Relaxed structures: amorphous SiO2/HfO2 with an oxide layer of 75% Cs and 25% Sc

Each slab has the added oxide between SiO2 below and HfO2 above. Learned potentials melted, quenched and relaxed it. DFT then relaxed only its middle, for up to 12 steps.

A slab (Cs6Hf24O102Sc2Si24), relaxed in r2SCAN:
158
Lattice="10.5 0 0 0 10.5 0 0 0 30" pbc="T T F"
O 4.413 2.258 5.263
O 3.94 5.146 5.314
O 2.058 3.404 5.452
O 4.41 7.723 5.568
O 2.868 0.084 5.724
O 1.858 6.798 5.723
O 5.436 10.142 5.655
Si 3.628 3.621 5.797
O 9.622 7.086 5.772
O 7.02 7.79 5.929
Si 4.308 0.776 6.012
O 0.536 1.276 5.961
Si 3.434 6.524 6.05
O 0.703 9.109 6.142
Si 5.616 8.594 6.219
O 10.113 3.799 6.293
Si 0.883 2.815 6.381
O 7.891 5.193 6.402
Si 0.564 7.515 6.399
Si 8.194 6.815 6.523
Si 1.424 10.497 6.461
O 8.135 2.381 7.114
Si 8.693 3.921 7.066
O 3.928 3.719 7.386
O 4.317 1.161 7.604
O 3.536 6.479 7.659
O 5.439 8.671 7.835
O 1.507 2.741 7.898
O 0.491 7.145 7.996
O 1.609 0.13 8.083
O 6.822 0.281 8.132
O 8.406 7.182 8.104
Si 4.563 2.6 8.341
Si 7.302 1.797 8.398
O 6.127 2.892 8.439
O 8.848 4.271 8.627
Si 1.221 1.483 8.885
Si 9.74 7.282 9.042
Si 6.03 9.64 8.986
Si 3.625 6.387 9.245
O 10.174 1.498 9.362
O 5.23 6.393 9.625
O 3.033 4.99 9.831
O 7.796 1.904 9.914
O 4.144 2.713 9.876
O 9.913 8.627 9.938
O 2.789 7.523 10.007
O 7.053 8.861 9.989
O 4.812 10.105 9.973
Si 8.908 4.754 10.129
O 9.793 6.09 10.143
O 1.968 1.444 10.338
Si 9.248 1.966 10.625
O 7.44 5.105 10.652
Si 3.8 3.993 10.825
Si 6.027 5.824 10.91
O 9.578 3.564 10.988
O 5.14 4.61 11.517
Si 2.499 7.507 11.647
Si 7.046 8.518 11.574
Si 10.162 8.664 11.574
Si 4.449 9.949 11.56
Si 2.488 1.723 11.857
O 6.351 7.068 11.904
O 0.843 7.535 11.857
O 9.047 1.226 11.981
O 2.95 3.301 11.986
O 3.314 8.916 12.017
O 3.894 0.875 12.123
O 8.566 8.415 12.138
O 5.95 9.591 12.245
O 0.241 9.873 12.379
O 3.068 6.322 12.491
Cs 6.564 2.227 13.011
O 1.474 1.67 13.073
Cs 0.875 4.761 13.347
Sc 10.226 0.872 13.612
O 8.898 2.202 14.661
Cs 5.826 8.442 15.159
Cs 8.367 4.922 15.429
Cs 1.578 8.122 15.415
O 10.474 0.127 15.483
Cs 2.707 1.91 15.728
Sc 9.039 1.154 16.274
O 0.363 4.73 16.408
O 7.515 10.397 16.55
O 3.865 9.705 16.559
O 8.718 3.353 18.129
O 2.288 3.458 18.258
Hf 0.441 4.747 18.285
O 1.86 8.71 18.348
O 1.957 0.762 18.387
O 9.265 0.805 18.362
O 5.557 3.399 18.354
O 5.572 5.933 18.375
O 8.982 5.889 18.396
O 2.187 5.967 18.379
O 9.224 8.766 18.38
Hf 3.615 9.997 18.397
O 5.549 0.413 18.543
Hf 7.5 10.097 18.487
Hf 3.848 4.628 18.829
Hf 7.281 4.596 18.845
Hf 0.332 9.914 18.904
O 7.07 8.403 19.53
O 3.993 8.402 19.64
O 0.294 3.263 19.829
Hf 9.101 7.298 19.832
Hf 5.533 1.957 19.897
Hf 2.072 2.142 19.886
Hf 9.076 2.195 19.878
Hf 5.553 7.213 19.948
Hf 2.035 7.328 19.864
O 0.329 6.036 20.242
O 7.417 0.743 20.28
O 3.755 0.761 20.337
O 3.848 3.256 20.261
O 7.294 3.263 20.295
O 0.318 8.516 20.332
O 0.32 0.787 20.422
O 3.798 5.958 20.404
O 7.339 5.985 20.404
O 2.068 1.902 22.024
O 5.569 1.899 22.022
O 9.07 1.899 22.022
O 9.073 7.149 22.03
O 2.068 7.152 22.032
O 5.568 7.15 22.027
O 2.071 4.626 22.224
O 5.569 4.626 22.223
O 9.072 4.624 22.222
O 2.071 9.875 22.221
O 5.571 9.874 22.219
O 9.074 9.873 22.222
Hf 0.322 0.489 22.509
Hf 3.821 0.489 22.507
Hf 7.323 0.487 22.506
Hf 0.321 5.74 22.516
Hf 3.82 5.74 22.515
Hf 7.322 5.738 22.513
Hf 2.07 3.152 23.61
Hf 5.57 3.15 23.608
Hf 9.071 3.15 23.608
Hf 2.071 8.405 23.614
Hf 5.571 8.403 23.611
Hf 9.073 8.402 23.613
O 0.318 1.857 23.981
O 3.823 1.858 23.978
O 7.32 1.858 23.976
O 0.321 4.298 24.038
O 3.819 4.298 24.038
O 7.32 4.298 24.036
O 0.319 7.107 23.99
O 3.826 7.109 23.987
O 7.318 7.11 23.982
O 0.323 9.549 24.038
O 3.82 9.551 24.035
O 7.322 9.551 24.034

A slab (Cs6Hf24O102Sc2Si24), relaxed in r2SCAN:
158
Lattice="10.5 0 0 0 10.5 0 0 0 30" pbc="T T F"
O 3.448 8.718 5.155
O 0.634 7.739 5.31
O 6.03 9.548 5.285
O 8.596 8.468 5.643
O 4.009 0.845 5.751
O 7.993 0.663 5.916
Si 2.166 7.961 5.881
Si 4.506 9.771 5.866
O 9.42 3.087 6.035
O 9.349 5.873 6.126
O 2.666 6.396 6.107
Si 7.485 9.611 6.058
O 3.148 3.468 6.219
Si 9.773 7.464 6.199
O 10.472 0.589 6.301
Si 9.185 1.55 6.594
Si 3.411 1.947 6.814
Si 9.834 4.478 6.84
Si 2.521 4.906 6.815
O 0.948 4.583 6.989
O 1.863 9.152 6.995
Si 1.078 0.036 7.357
O 2.069 1.305 7.472
O 4.611 9.432 7.464
O 7.209 9.273 7.62
O 10.144 7.732 7.776
O 4.399 2.02 8.111
O 8.902 1.745 8.195
O 3.348 5.159 8.172
O 9.188 4.302 8.329
Si 5.838 8.989 8.418
O 0.243 10.16 8.696
O 5.655 7.423 8.807
Si 10.279 8.644 9.106
Si 9.166 2.975 9.247
Si 4.058 2.082 9.703
Si 3.44 5.049 9.787
O 0.981 7.878 9.849
O 5.851 9.793 9.829
O 8.936 8.672 9.967
O 0.035 2.875 10.11
O 3.374 3.477 10.113
Si 6.051 6.703 10.236
O 3.102 0.964 10.438
O 7.981 2.987 10.379
O 4.887 5.571 10.366
O 7.57 6.189 10.439
O 5.469 1.964 10.5
O 2.212 5.72 10.577
Si 1.055 6.781 11.015
Sc 8.305 10.165 11.01
O 10.004 0.558 11.123
O 10.132 5.995 11.241
O 3.648 8.818 11.185
Si 5.194 9.2 11.243
Si 0.016 1.997 11.51
O 5.976 7.803 11.451
Si 8.584 6.144 11.755
Si 2.706 1.085 12.041
Si 8.019 3.219 12.005
Si 5.489 1.549 12.066
O 1.464 2.096 12.223
O 5.675 10.432 12.206
O 1.519 7.602 12.313
O 7.966 4.761 12.447
O 9.43 2.662 12.549
Si 2.777 8.603 12.621
O 4.032 1.846 12.735
O 6.743 2.401 12.67
O 8.193 9.712 12.798
O 2.36 10.209 12.79
O 8.529 7.186 12.954
O 3.667 7.977 13.734
Si 8.773 8.605 13.84
Cs 4.744 5.059 13.917
O 10.244 8.863 14.397
O 7.879 8.572 15.197
Cs 5.202 8.668 15.899
Cs 2.206 1.466 16.042
Cs 7.19 1.831 16.16
Cs 7.893 5.712 16.182
Cs 2.082 6.477 16.182
Sc 9.54 9.108 16.387
O 5.022 4.141 16.719
O 10.063 0.451 16.894
O 4.732 0.61 16.992
O 10.176 7.381 17.002
Hf 5.037 4.229 18.629
O 8.909 9.188 18.565
O 8.831 2.424 18.678
O 6.267 5.911 18.731
O 3.715 5.958 18.673
O 3.696 9.04 18.737
Hf 4.995 0.319 18.85
O 0.92 2.285 18.773
O 5.952 2.27 18.845
O 0.956 5.62 18.805
O 8.955 5.589 18.773
O 6.22 9.132 18.778
O 0.918 9.252 18.8
Hf 10.125 0.512 18.891
Hf 10.16 7.433 19.014
Hf 10.085 3.961 19.285
Hf 4.888 7.499 19.329
O 3.377 3.76 19.828
O 3.38 0.669 20.025
Hf 2.346 5.705 20.236
Hf 2.279 9.237 20.247
Hf 2.176 2.223 20.348
Hf 7.438 2.26 20.27
Hf 7.577 5.721 20.329
Hf 7.62 9.256 20.262
O 8.68 0.519 20.353
O 8.71 7.492 20.475
O 0.935 0.477 20.747
O 6.207 0.453 20.731
O 8.727 3.959 20.726
O 6.195 4.08 20.678
O 0.984 7.452 20.677
O 3.463 7.462 20.718
O 0.978 3.995 20.814
O 6.229 7.476 20.826
O 2.108 2.245 22.422
O 7.358 2.235 22.423
O 2.111 5.733 22.417
O 7.36 5.737 22.42
O 2.111 9.236 22.421
O 7.361 9.231 22.422
O 4.833 2.235 22.616
O 10.081 2.24 22.613
O 4.835 5.734 22.613
O 10.084 5.737 22.61
O 4.835 9.234 22.613
O 10.086 9.24 22.616
Hf 0.699 0.49 22.906
Hf 5.95 0.484 22.907
Hf 0.702 3.988 22.903
Hf 5.95 3.986 22.905
Hf 0.702 7.486 22.901
Hf 5.953 7.484 22.906
Hf 3.365 2.236 24.004
Hf 8.615 2.237 24.006
Hf 3.366 5.734 24.002
Hf 8.618 5.735 24.003
Hf 3.366 9.233 24.003
Hf 8.616 9.235 24.005
O 2.072 0.492 24.375
O 4.512 0.483 24.429
O 7.322 0.485 24.376
O 9.763 0.488 24.431
O 2.073 3.992 24.379
O 4.515 3.985 24.43
O 7.325 3.989 24.376
O 9.766 3.987 24.429
O 2.074 7.485 24.373
O 4.515 7.484 24.43
O 7.325 7.486 24.38
O 9.766 7.485 24.426

A slab (Cs6Hf24O102Sc2Si24), relaxed in r2SCAN:
158
Lattice="10.5 0 0 0 10.5 0 0 0 30" pbc="T T F"
O 6.463 9.793 5.247
O 0.962 0.732 5.3
O 8.982 10.395 5.308
O 3.79 0.089 5.529
O 9.45 2.54 5.549
O 8.366 7.775 5.485
O 7.145 3.904 5.628
Si 7.912 9.303 5.826
Si 9.97 1.032 5.908
O 9.337 5.275 5.858
O 4.889 5.607 5.931
O 4.597 8.189 5.975
Si 5.062 9.721 6.085
Si 2.286 0.317 6.165
O 4.737 3.018 6.171
Si 8.681 3.822 6.196
Si 5.747 4.28 6.363
Si 9.066 6.73 6.54
Si 4.341 6.861 6.836
O 0.046 7.358 6.87
O 1.889 9.407 6.876
O 2.49 1.681 7.038
O 2.732 6.909 7.181
Si 3.699 2.698 7.361
Si 1.471 7.931 7.434
O 9.979 0.842 7.524
O 7.829 9.237 7.46
O 5.452 10.163 7.624
O 8.748 3.639 7.816
O 8.011 6.479 7.799
O 3.157 4.156 7.901
O 6.177 4.528 7.913
O 5.326 6.929 8.146
O 0.675 4.201 8.54
Si 6.609 5.971 8.52
Si 6.807 9.943 8.514
O 4.516 2.015 8.58
O 7.731 0.731 8.989
Si 9.352 0.84 9.009
O 1.182 8.162 9.001
Si 9.718 3.757 9.092
Si 2.166 4.051 9.19
O 9.723 2.251 9.767
O 6.317 9.34 9.902
O 9.961 10.085 9.862
O 2.532 2.644 10.015
O 6.76 6.059 10.077
Si 4.103 1.961 10.15
O 9.242 4.866 10.169
O 2.265 5.339 10.158
O 3.768 8.399 10.247
Si 0.314 8.739 10.21
O 4.525 0.495 10.703
O 9.852 7.533 10.718
Si 5.018 9.218 10.961
O 4.823 3.107 11.09
Si 9.512 6.032 11.288
O 1.394 9.176 11.363
Si 6.575 6.519 11.616
Si 2.854 8.453 11.612
Si 1.985 5.562 11.743
O 6.037 8.03 11.828
O 0.37 5.488 12.054
O 8.134 6.245 12.146
O 5.478 5.473 12.2
O 2.484 7.012 12.206
Cs 7.042 1.268 12.352
Si 4.566 4.138 12.357
O 2.962 4.505 12.465
O 3.988 9.268 12.454
Cs 0.946 1.075 13.169
O 5.005 3.477 13.736
O 4.905 0.976 14.081
O 2.658 2.36 14.582
Cs 8.909 8.358 14.647
Si 4.264 2.311 14.707
Sc 4.678 9.609 14.806
O 2.882 8.596 15.277
O 6.512 9.486 15.39
Cs 3.505 5.616 15.561
O 8.597 5.849 15.606
Cs 8.624 2.37 15.739
O 4.44 2.688 16.246
O 1.324 0.391 16.481
Sc 2.32 2.117 16.696
O 5.771 6.671 16.738
O 4.378 10.278 16.709
O 0.918 3.434 17.032
O 6.595 3.758 17.006
Hf 2.626 9.437 17.011
Hf 7.414 5.506 17.052
Cs 0.41 6.563 17.268
O 8.541 9.771 17.402
Hf 6.498 9.993 17.418
O 3.34 7.94 18.218
O 9.084 4.684 18.303
O 9.04 1.753 18.393
O 3.498 1.905 18.372
Hf 5.254 3.06 18.367
O 6.388 1.212 18.515
O 4.188 4.912 18.503
Hf 5.166 6.986 18.635
O 1.1 9.101 18.695
Hf 9.983 10.36 18.683
Hf 10.47 3.192 18.768
O 5.99 8.771 18.762
O 6.914 6.107 19.046
O 0.903 1.298 19.126
O 6.671 3.389 19.855
O 1.598 6.465 19.873
Hf 7.797 1.732 20.044
O 1.5 3.588 19.965
Hf 2.621 1.605 20.122
Hf 2.908 4.997 20.135
Hf 8.212 5.123 20.148
Hf 2.444 8.25 20.07
O 3.3 10.207 20.406
O 9.066 10.479 20.388
O 4.08 6.828 20.523
O 3.981 3.162 20.583
O 9.208 3.212 20.557
O 9.302 6.584 20.625
O 2.71 1.485 22.218
O 7.963 1.49 22.204
O 2.711 4.974 22.225
O 7.964 4.986 22.204
O 2.713 8.472 22.217
O 7.966 8.484 22.201
O 5.234 1.486 22.401
O 10.488 1.486 22.413
O 5.236 4.984 22.407
O 10.489 4.984 22.416
O 5.237 8.482 22.398
O 10.492 8.487 22.408
Hf 4.116 3.234 22.703
Hf 9.373 3.236 22.696
Hf 4.119 6.732 22.703
Hf 9.374 6.737 22.692
Hf 4.12 10.233 22.695
Hf 9.375 10.236 22.693
Hf 1.456 1.482 23.805
Hf 6.704 1.487 23.787
Hf 1.454 4.981 23.809
Hf 6.708 4.987 23.789
Hf 1.456 8.482 23.802
Hf 6.707 8.486 23.784
O 0.304 3.234 24.233
O 2.747 3.227 24.182
O 5.556 3.236 24.223
O 7.995 3.24 24.161
O 0.303 6.737 24.229
O 2.746 6.731 24.177
O 5.556 6.739 24.223
O 7.996 6.74 24.156
O 0.305 10.234 24.23
O 2.748 10.228 24.166
O 5.556 10.236 24.216
O 7.995 10.237 24.154

A slab (Cs6Hf24O102Sc2Si24), relaxed in r2SCAN:
158
Lattice="10.5 0 0 0 10.5 0 0 0 30" pbc="T T F"
O 3.967 4.629 5.105
O 3.258 1.998 5.341
O 1.226 3.705 5.397
O 4.621 7.228 5.438
Si 2.859 3.557 5.7
O 6.643 5.344 5.768
Si 5.016 5.669 5.852
O 9.304 4.615 6.148
O 6.356 9.007 6.103
O 9.648 1.973 6.169
O 8.404 7.239 6.206
O 3.869 9.921 6.157
O 8.76 9.915 6.33
Si 10.417 3.417 6.379
Si 4.815 8.59 6.372
Si 8.084 5.656 6.533
Si 3.644 0.997 6.587
Si 7.81 8.662 6.735
Si 8.967 0.831 7.117
O 5.014 1.647 7.176
O 2.965 3.715 7.312
O 4.716 5.544 7.43
O 2.458 1.23 7.729
O 7.546 1.38 7.676
O 0.539 3.223 7.898
O 4.599 8.04 7.902
O 2.336 6.853 8.086
O 8.011 5.58 8.162
Si 6.07 1.26 8.323
Si 2.073 2.758 8.264
Si 3.93 6.607 8.328
O 9.85 0.458 8.412
O 7.625 8.585 8.368
O 5.637 10.237 8.691
O 10.43 6.488 8.886
O 0.984 8.976 8.977
Si 1.229 7.393 9.154
Si 9.042 5.805 9.374
Si 6.612 9.17 9.468
O 5.97 2.187 9.626
O 2.575 3.134 9.748
Si 0.07 10.193 9.679
O 4.097 6.079 9.839
O 9.313 4.358 10.05
O 0.832 1.043 10.279
O 5.774 8.072 10.308
O 8.346 6.736 10.468
O 7.373 10.065 10.564
O 1.88 7.211 10.657
O 10.003 9.453 10.997
Si 3.177 6.36 11.143
Cs 3.333 10.207 11.117
Si 5.997 2.514 11.211
Si 2.974 3.418 11.307
O 4.556 3.169 11.53
O 7.293 3.417 11.541
Si 8.854 3.891 11.533
O 2.688 4.956 11.747
Si 0.604 1.659 11.809
O 9.868 2.716 11.949
Si 5.657 7.73 11.906
O 6.075 1.175 12.124
O 2.01 2.43 12.137
Si 8.277 6.676 12.097
O 4.101 7.265 12.147
Si 7.021 10.342 12.14
O 6.655 6.582 12.407
O 8.92 5.209 12.51
O 5.973 9.156 12.627
O 8.856 8.013 12.663
O 0.446 0.415 12.769
Si 9.788 9.58 12.771
O 8.402 0.033 12.876
O 10.275 9.114 14.244
Cs 4.254 0.086 14.976
O 3.714 2.755 15.079
Cs 6.928 3.761 15.159
Cs 0.52 5.672 15.41
Sc 8.652 8.878 15.544
O 7.252 10.227 15.533
O 8.13 7.078 16.015
Cs 0.456 1.269 16.125
Cs 5.066 7.166 16.877
Hf 3.471 3.057 16.955
O 8.39 2.075 17.096
O 9.05 4.64 17.246
O 1.767 4.019 17.284
O 5.139 4.157 17.309
Hf 7.398 0.44 17.441
O 9.005 9.604 17.389
O 3.069 1.131 17.552
O 5.475 10.261 17.577
Sc 8.455 6.392 17.852
Hf 8.677 3.41 18.721
O 10.067 7.321 18.78
Hf 4.003 10.374 18.803
O 0.002 2.422 18.873
O 6.731 2.438 18.92
O 7.277 7.769 18.907
O 3.44 8.475 18.96
O 3.486 3.322 19.179
Hf 1.535 3.876 19.336
Hf 5.349 3.991 19.346
O 7.372 5.094 19.393
Hf 9.063 9.049 19.385
O 7.735 0.053 19.517
O 10.126 4.765 19.904
O 4.939 5.888 19.907
O 2.033 5.741 19.988
O 0.036 10.15 20.047
O 4.978 0.389 20.37
Hf 6.755 6.796 20.544
Hf 3.424 7.223 20.522
Hf 0.169 6.553 20.586
Hf 6.626 1.383 20.688
Hf 10.439 1.494 20.671
O 8.645 2.408 20.939
O 1.501 2.689 21.032
O 5.494 3.008 21.122
O 8.755 7.737 21.053
O 1.621 7.937 21.139
O 5.254 8.01 21.14
O 3.446 1.472 22.75
O 6.943 1.474 22.748
O 10.442 1.471 22.745
O 3.446 6.722 22.748
O 10.444 6.721 22.746
O 6.939 6.722 22.75
O 3.447 3.999 22.941
O 6.941 3.999 22.942
O 10.446 3.997 22.941
O 3.447 9.248 22.942
O 10.444 9.248 22.941
O 6.942 9.25 22.94
Hf 1.696 2.883 23.228
Hf 5.194 2.881 23.233
Hf 8.693 2.883 23.23
Hf 1.694 8.134 23.227
Hf 5.194 8.132 23.231
Hf 8.693 8.134 23.23
Hf 3.447 0.218 24.332
Hf 6.945 0.219 24.332
Hf 10.445 0.221 24.33
Hf 3.446 5.468 24.332
Hf 6.943 5.467 24.334
Hf 10.445 5.468 24.329
O 1.69 1.514 24.702
O 5.198 1.512 24.708
O 8.696 1.513 24.705
O 1.692 6.762 24.699
O 5.194 6.761 24.706
O 8.696 6.76 24.7
O 1.697 4.32 24.756
O 5.192 4.318 24.763
O 8.694 4.319 24.756
O 1.697 9.573 24.754
O 5.195 9.569 24.759
O 8.693 9.57 24.756

A slab (Cs6Hf24O102Sc2Si24), relaxed in r2SCAN:
158
Lattice="10.5 0 0 0 10.5 0 0 0 30" pbc="T T F"
O 2.502 4.258 5.074
O 5.231 5.897 5.296
O 10.445 3.09 5.492
Si 3.899 4.96 5.723
O 7.493 2.953 5.918
O 7.966 6.501 5.953
Si 1.437 3.488 6.087
O 4.702 3.563 6.051
Si 9.06 3.06 6.433
Si 6.396 6.218 6.44
O 0.376 6.528 6.466
O 3.147 6.063 6.696
O 2.119 2.193 6.751
Si 6.14 3.351 6.8
Si 9.309 6.097 6.836
O 9.16 4.525 7.077
O 5.918 7.503 7.296
O 1.319 4.409 7.447
O 6.425 4.864 7.377
Si 1.668 5.991 7.386
O 9.197 1.808 7.466
O 5.834 2.175 7.87
O 5.696 10.062 8.034
O 3.481 0.656 8.116
Si 2.323 1.757 8.304
O 9.209 6.753 8.284
Si 5.029 0.92 8.534
Si 6.169 8.598 8.455
O 7.749 8.847 8.647
O 0.892 1.212 8.825
Si 9.854 1.72 8.949
O 1.892 6.64 8.866
Si 8.896 7.924 9.302
O 2.932 2.739 9.463
O 10.131 8.874 9.745
O 5.422 8.132 9.808
O 9.078 0.674 9.939
O 9.832 3.088 9.873
O 5.037 1.227 10.131
Si 1.695 6.23 10.402
O 8.312 7.22 10.631
Si 3.812 2.155 10.726
O 0.418 5.31 10.668
O 2.991 5.402 10.874
Si 9.865 10.054 10.851
O 1.597 7.697 11.082
Si 10.09 4.025 11.207
O 5.515 5.922 11.269
Si 5.381 7.546 11.31
O 4.579 3.397 11.431
O 0.556 0.273 11.623
O 2.965 1.229 11.695
Si 4.285 4.966 11.732
O 8.684 4.585 11.804
O 8.873 9.397 11.996
O 4.021 7.919 12.066
Si 8.114 7.947 12.061
O 6.527 8.255 12.217
Cs 7.229 1.99 12.405
Si 2.447 8.026 12.405
O 0.291 3.264 12.482
Si 1.816 0.545 12.673
O 2.255 9.483 13.004
O 8.561 6.938 13.216
O 3.991 5.135 13.289
Si 8.461 5.258 13.325
O 1.939 6.872 13.413
O 1.706 1.283 14.032
O 7.153 4.716 13.978
Si 0.342 3.667 14.148
O 9.822 4.963 14.168
Si 2.749 5.685 14.188
O 1.805 4.387 14.406
O 10.339 2.66 15.281
O 3.37 6.445 15.435
Cs 3.697 9.375 15.819
Cs 6.846 7.058 16.109
Cs 3.274 2.502 16.316
Cs 7.399 2.995 16.459
Cs 0.257 7.689 16.502
Sc 0.044 1.148 16.78
O 1.649 0.072 17.141
O 8.955 0.095 17.089
Sc 3.462 5.61 17.233
O 1.72 4.847 17.398
O 5.346 5.038 17.363
O 0.051 1.349 18.804
O 3.168 6.724 18.782
O 6.901 1.202 18.987
O 3.692 1.3 18.968
O 7.231 6.437 19.034
O 6.95 9.195 19.034
O 10.396 6.493 19.076
O 0.043 9.267 19.116
O 3.602 9.296 19.066
Hf 8.719 10.457 19.145
O 7.213 3.912 19.178
O 10.391 3.976 19.222
O 3.587 4.162 19.222
Hf 1.822 10.494 19.219
Hf 5.537 5.118 19.362
Hf 1.604 5.202 19.396
Hf 5.277 0.024 19.563
Hf 8.817 5.267 19.686
Hf 3.453 7.831 20.536
Hf 0.038 2.518 20.596
Hf 7.066 2.489 20.644
Hf 3.545 2.629 20.582
O 5.221 6.711 20.594
Hf 0.029 7.89 20.625
Hf 7.04 7.851 20.585
O 1.799 1.424 20.682
O 8.813 1.37 20.675
O 1.75 6.683 20.862
O 5.276 1.404 20.99
O 1.759 3.898 21.048
O 5.371 3.896 21.046
O 1.806 9.213 20.996
O 8.733 9.192 20.966
O 8.78 6.679 21.067
O 5.298 9.18 21.089
O 8.771 3.875 21.168
O 0.033 2.769 22.737
O 3.53 2.769 22.737
O 7.032 2.772 22.736
O 0.034 8.02 22.739
O 3.532 8.02 22.74
O 7.035 8.021 22.739
O 0.037 0.045 22.933
O 3.536 0.045 22.933
O 7.037 0.047 22.93
O 0.039 5.297 22.934
O 3.537 5.296 22.933
O 7.038 5.298 22.931
Hf 1.787 4.181 23.223
Hf 5.287 4.183 23.221
Hf 8.787 4.183 23.221
Hf 1.786 9.432 23.225
Hf 5.286 9.433 23.222
Hf 8.786 9.433 23.223
Hf 0.037 1.518 24.321
Hf 3.537 1.518 24.321
Hf 7.038 1.519 24.319
Hf 0.039 6.768 24.323
Hf 3.539 6.766 24.323
Hf 7.039 6.767 24.323
O 1.788 0.37 24.747
O 5.289 0.371 24.746
O 8.787 0.371 24.747
O 1.783 2.811 24.696
O 5.284 2.812 24.692
O 8.784 2.812 24.692
O 1.79 5.619 24.748
O 5.29 5.621 24.747
O 8.788 5.621 24.747
O 1.784 8.061 24.698
O 5.285 8.062 24.695
O 8.787 8.062 24.696

A slab (Cs6Hf24O102Sc2Si24), relaxed in r2SCAN:
158
Lattice="10.5 0 0 0 10.5 0 0 0 30" pbc="T T F"
O 4.016 4.548 5.287
O 1.372 5.433 5.407
O 9.2 5.596 5.359
O 5.059 8.904 5.368
O 6.581 5.103 5.493
O 3.246 7.139 5.467
O 7.426 7.683 5.532
O 7.062 10.428 5.605
O 5.934 2.507 5.651
O 2.529 9.743 5.745
O 8.515 2.015 5.754
O 0.161 3.307 5.927
Si 2.9 5.617 5.875
Si 7.759 6.128 5.941
Si 5.436 4.038 5.959
Si 3.629 8.592 6.039
Si 6.535 8.962 6.034
O 0.315 0.647 6.057
Si 0.003 4.905 6.08
Si 7.073 1.446 6.185
Si 9.963 1.967 6.457
Si 1.467 10.311 6.83
O 2.956 5.472 7.5
O 0.84 8.974 7.549
O 5.168 4.098 7.574
O 7.894 6.068 7.553
O 10.377 5.223 7.679
O 3.792 8.636 7.675
O 6.391 8.9 7.673
O 7.075 1.338 7.803
O 2.117 0.875 7.904
O 5.305 6.587 8.033
O 9.82 1.981 8.077
Si 4.356 5.309 8.298
O 4.625 1.343 8.383
Si 5.158 8.145 8.416
Si 9.157 5.873 8.532
O 9.781 7.283 8.906
Si 0.051 8.678 8.942
Si 6.092 1.59 9.044
Si 3.146 1.28 9.063
O 9.371 9.646 9.441
Si 10.148 1.735 9.668
O 2.858 2.729 9.763
O 6.303 3.048 9.799
O 8.854 4.993 9.829
O 4.098 4.985 9.852
O 4.956 8.264 10.017
O 3.107 0.209 10.243
O 0.234 3.167 10.209
O 1.164 8.679 10.205
O 6.387 0.548 10.275
O 0.684 0.686 10.285
O 0.869 5.725 10.429
O 8.754 1.615 10.49
Si 10.208 4.582 10.636
Si 3.456 3.815 10.781
Si 1.927 9.914 11.084
Si 7.539 0.989 11.351
Si 6.193 3.437 11.386
Sc 9.737 9.557 11.39
O 3.199 6.812 11.477
Si 4.251 8.065 11.495
Si 1.874 5.978 11.679
O 4.609 3.21 11.752
O 6.654 4.906 11.85
O 9.136 7.461 11.756
O 2.423 4.431 11.908
O 3.255 9.22 11.999
O 6.962 2.261 12.239
O 9.782 4.744 12.203
Sc 7.2 6.734 12.313
O 8.088 10.317 12.289
O 0.927 10.027 12.406
O 5.502 7.72 12.487
Si 9.78 6.319 12.754
O 0.916 6.539 12.924
Cs 2.245 1.601 13.864
O 8.598 6.298 13.852
Cs 8.584 3.188 14.611
Cs 5.112 9.492 15.111
Cs 9.538 9.866 15.291
Cs 5.732 5.539 15.398
Cs 1.737 5.266 15.476
O 0.207 2.339 16.038
O 7.133 7.851 16.136
O 3.758 7.2 16.247
O 5.392 1.128 17.934
O 2.099 1.172 17.887
O 8.668 1.164 17.853
Hf 0.176 2.385 17.949
O 8.782 3.664 17.946
O 1.992 3.678 17.985
O 5.373 3.672 17.96
O 1.67 6.424 18.01
O 9.086 6.468 17.954
Hf 3.436 7.707 18.042
Hf 7.366 7.817 17.997
O 1.762 8.955 17.992
O 9.071 9.006 18.019
O 5.348 8.693 18.102
Hf 3.66 2.319 18.448
Hf 7.119 2.322 18.439
Hf 0.134 7.648 18.574
O 6.88 6.115 19.073
O 3.81 6.119 19.271
Hf 8.906 5.031 19.428
O 0.143 0.95 19.503
Hf 1.84 5.018 19.493
Hf 5.378 10.163 19.52
Hf 1.905 10.34 19.502
Hf 8.886 10.382 19.517
Hf 5.379 4.934 19.562
O 0.123 3.728 19.831
O 3.684 0.955 19.875
O 7.105 0.979 19.881
O 7.188 8.963 19.921
O 3.617 3.664 20.008
O 7.16 3.696 19.995
O 0.112 6.21 19.971
O 3.582 8.954 19.962
O 0.152 8.996 20.067
O 1.887 4.851 21.64
O 5.389 4.853 21.639
O 8.887 4.851 21.638
O 5.389 10.103 21.649
O 1.886 10.104 21.651
O 8.885 10.103 21.654
O 1.887 2.323 21.838
O 5.385 2.324 21.84
O 8.886 2.324 21.84
O 1.887 7.577 21.844
O 5.386 7.576 21.843
O 8.887 7.576 21.844
Hf 0.137 3.438 22.121
Hf 3.636 3.437 22.123
Hf 7.135 3.438 22.121
Hf 0.137 8.691 22.136
Hf 3.637 8.689 22.134
Hf 7.137 8.69 22.135
Hf 1.886 0.854 23.233
Hf 5.386 0.852 23.233
Hf 8.885 0.856 23.235
Hf 1.886 6.099 23.226
Hf 5.386 6.099 23.226
Hf 8.886 6.098 23.226
O 0.136 4.803 23.596
O 3.638 4.803 23.596
O 7.139 4.804 23.596
O 0.138 10.058 23.611
O 3.641 10.055 23.608
O 7.135 10.057 23.61
O 0.137 1.999 23.65
O 3.635 1.997 23.654
O 7.134 1.999 23.652
O 0.137 7.244 23.655
O 3.635 7.243 23.656
O 7.134 7.244 23.654
